Relaxed point defects in KIrO4 (I41/a)

Each is one defect in a periodic cell, named by the atoms that it adds and removes. Nearby atoms may have rearranged, and its site needn't be the most stable one. Unless it was free, the lattice is the bulk crystal's, which may come from another functional.

One O vacancy (Ir10K10O39), relaxed in r2SCAN:
59
Lattice="8.5441 2.848 -6.2797 2.848 -8.5441 -6.2797 11.3921 22.7842 -12.5594" pbc="T T T"
O 19.201 14.062 -21.378
K 17.056 15.668 -20.361
O 15.542 13.449 -19.501
O 18.677 17.77 -19.37
O 15.502 10.691 -18.25
O 18.647 20.63 -18.215
O 15.801 15.979 -17.871
Ir 14.123 15.842 -17.404
Ir 14.226 9.982 -17.261
K 17.1 12.881 -17.347
K 17.058 18.466 -17.249
O 14.918 2.973 -16.254
O 13.482 5.508 -16.278
O 13.556 11.284 -16.275
O 14.995 8.765 -16.241
O 13.471 16.888 -16.168
O 14.959 20.078 -16.247
O 12.148 8.717 -15.137
O 12.11 14.33 -15.039
Ir 11.377 4.311 -14.077
Ir 11.408 9.955 -14.123
K 14.24 12.796 -14.079
Ir 11.389 15.637 -14.106
K 14.213 18.513 -14.099
O 10.092 3.545 -13.137
O 12.73 4.898 -13.12
O 10.179 9.186 -13.119
O 12.685 10.671 -13.142
O 12.62 16.391 -13.097
O 10.114 0.675 -11.956
O 10.195 6.329 -11.996
O 12.706 7.786 -11.953
O 10.197 12.058 -12.024
O 12.703 13.517 -11.927
K 8.531 -1.458 -10.972
K 8.541 4.268 -10.975
Ir 11.415 7.093 -10.975
Ir 11.401 12.805 -10.977
O 10.664 2.686 -9.987
O 10.651 8.36 -10.021
O 9.241 0.128 -8.896
O 7.784 2.64 -8.856
O 7.89 8.509 -8.885
O 9.098 11.575 -8.876
O 7.767 -3.067 -8.821
O 9.224 5.854 -8.843
O 7.832 14.173 -8.723
Ir 8.519 1.374 -7.874
Ir 8.469 7.155 -7.92
K 5.622 -1.462 -7.841
K 5.708 4.237 -7.844
O 7.135 6.486 -6.992
O 7.297 0.602 -6.869
O 4.041 -3.66 -6.831
O 4.09 -0.742 -5.686
O 7.35 3.379 -5.709
Ir 2.828 -1.45 -4.677
K 5.709 1.397 -4.684
O 3.564 2.977 -3.686
